Relaxed structures from a DFT study of perovskite SrTiO3 with 1 Y for Ti and 1 F for O in 8 formula units; lowest arrangement found, stress-free

They can include metastable forms, forms that only their symmetry keeps from distorting, and reference structures, such as a clean host or a free molecule. Many lattices were held, and may come from another functional. Learned potentials proposed many of the starting structures, and made any amorphous part.

A crystal, started in the perovskite structure (1 F, 23 O, 8 Sr, 7 Ti and 1 Y atoms), loosely relaxed in PBEsol with the lattice free:
40
Lattice="7.892 0.0072 -0.0032 0.0072 7.9302 -0.0073 -0.0032 -0.0073 7.8718" pbc="T T T"
Sr 4.066 0.095 0.07
Sr 7.803 0.133 0.125
Sr 0.031 3.977 0.11
Sr 4.038 3.971 0.109
O 2.12 5.545 0.116
O 2.036 7.923 1.619
O 7.845 6.01 1.699
O 3.95 2.015 1.916
O 5.959 3.958 1.898
Ti 2.06 6.086 1.933
O 5.886 0.016 1.983
O 7.873 1.93 1.979
Ti 5.966 2.065 1.998
Ti 6.011 6.028 1.99
Ti 2.031 2.052 2.059
O 3.944 5.934 2.123
O 1.932 3.871 2.235
O 1.655 6.198 3.759
Sr 4.068 0.076 3.872
Sr 7.836 0.11 3.887
O 1.986 1.603 3.899
O 5.856 2.018 3.906
Sr 0.015 4.044 3.925
Sr 4.125 4.065 3.863
O 6.113 5.9 3.857
O 2.276 3.808 5.493
O 4.081 6.222 5.606
O 7.853 2.24 5.819
O 3.889 1.611 5.929
Ti 2.088 2.089 5.922
Ti 5.996 2.094 5.925
O 5.587 3.881 5.934
Y 1.984 5.898 5.881
O 6.215 7.92 5.862
O 7.737 5.532 6.03
Ti 5.942 6.071 5.968
F 1.53 0.092 6.15
O 1.939 2.202 7.805
O 5.698 6.011 7.848
O 5.934 1.927 7.861

A crystal, started in the perovskite structure (1 F, 23 O, 8 Sr, 7 Ti and 1 Y atoms), relaxed in PBEsol with the lattice free:
40
Lattice="7.8849 0.0127 -0.0053 0.0127 7.9271 0 -0.0053 0 7.8761" pbc="T T T"
Sr 4.113 0.032 0.072
Sr 0.009 3.901 0.101
Sr 4.068 3.894 0.086
O 1.7 5.767 0.105
Sr 7.868 7.841 0.148
O 2.052 0.084 1.62
O 3.972 5.885 1.724
O 0.021 1.948 1.882
O 5.989 3.964 1.911
O 5.901 0.029 1.973
Ti 2.05 1.869 2.017
Ti 6.003 1.933 1.985
O 3.979 2.044 1.977
Ti 2.097 5.847 1.962
Ti 6 5.882 2.026
O 7.858 6.011 2.142
O 1.975 3.984 2.204
Sr 4.115 3.865 3.827
O 2.144 6.401 3.753
Sr 4.1 0.006 3.921
O 1.926 1.691 3.884
O 5.982 2.05 3.9
Sr 0.032 3.864 3.888
O 5.696 5.913 3.865
Sr 0.025 7.848 3.91
O 2.302 3.852 5.503
O 7.761 5.754 5.572
O 6.235 0.1 5.853
O 3.921 1.688 5.85
Ti 6.072 1.92 5.933
Ti 2.114 2.114 5.938
O 0.005 2.315 5.918
O 5.621 3.989 5.933
Y 2.027 5.919 5.867
Ti 5.926 5.836 5.956
O 4.11 6.405 6.034
F 1.547 0.149 6.133
O 2.056 2.279 7.801
O 6.118 5.972 7.85
O 5.892 1.978 7.858

A crystal, started in the perovskite structure (1 F, 23 O, 8 Sr, 7 Ti and 1 Y atoms), relaxed in r2SCAN+rVV10 with the lattice free:
40
Lattice="7.9008 0.0124 -0.0069 0.0125 7.9308 0.0009 -0.0069 0.0009 7.894" pbc="T T T"
Sr 4.109 0.031 0.066
Sr 0.006 3.914 0.09
Sr 4.062 3.908 0.076
O 1.742 5.773 0.109
Sr 7.883 7.864 0.133
O 2.05 0.083 1.643
O 3.982 5.894 1.756
O 0.018 1.952 1.9
O 5.998 3.966 1.916
O 5.918 0.029 1.974
Ti 2.05 1.875 2.019
Ti 6.011 1.943 1.983
O 3.985 2.039 1.975
Ti 2.097 5.854 1.969
Ti 6.013 5.893 2.024
O 7.877 6.006 2.127
O 1.982 3.984 2.202
Sr 4.114 3.879 3.833
O 2.136 6.384 3.765
Sr 4.103 0.007 3.916
O 1.941 1.7 3.895
O 5.985 2.045 3.907
Sr 0.022 3.877 3.895
O 5.739 5.918 3.874
Sr 0.02 7.865 3.914
O 2.308 3.847 5.54
O 7.777 5.749 5.623
O 6.242 0.098 5.868
O 3.927 1.685 5.873
Ti 6.078 1.922 5.94
Ti 2.117 2.109 5.949
O 0.001 2.3 5.924
O 5.639 3.989 5.942
Y 2.03 5.923 5.881
Ti 5.937 5.843 5.967
O 4.121 6.393 6.037
F 1.558 0.148 6.137
O 2.049 2.258 7.82
O 5.913 1.978 7.874
O 6.113 5.974 7.87

A crystal, started in the perovskite structure (1 F, 23 O, 8 Sr, 7 Ti and 1 Y atoms), relaxed in LDA with the lattice free:
40
Lattice="7.8047 0.0181 -0.0121 0.0182 7.833 0.0055 -0.0121 0.0055 7.7989" pbc="T T T"
Sr 4.063 0.045 0.071
Sr 4.018 3.858 0.071
Sr 7.806 3.875 0.079
O 1.674 5.695 0.107
Sr 7.789 7.767 0.142
O 2.036 0.07 1.606
O 3.94 5.81 1.706
O 0.028 1.917 1.874
O 5.937 3.915 1.89
Ti 2.065 5.794 1.947
O 5.84 0.022 1.953
Ti 2.018 1.861 1.983
Ti 5.931 1.931 1.952
O 3.945 2.022 1.956
Ti 5.936 5.835 1.994
O 7.793 5.943 2.13
O 1.957 3.927 2.188
O 2.134 6.34 3.723
Sr 0.026 3.823 3.844
Sr 4.07 3.837 3.778
O 5.635 5.845 3.835
Sr 4.054 0.023 3.874
O 1.913 1.668 3.86
O 5.919 2.029 3.866
Sr 0.027 7.769 3.877
O 2.296 3.81 5.451
O 7.685 5.68 5.505
O 6.178 0.09 5.792
O 3.89 1.662 5.803
Y 2.007 5.858 5.813
Ti 5.992 1.91 5.859
Ti 2.08 2.085 5.865
O 0.01 2.294 5.862
O 5.558 3.94 5.877
Ti 5.866 5.789 5.885
O 4.068 6.353 5.985
F 1.509 0.152 6.076
O 2.031 2.248 7.736
O 5.834 1.957 7.783
O 6.062 5.908 7.779
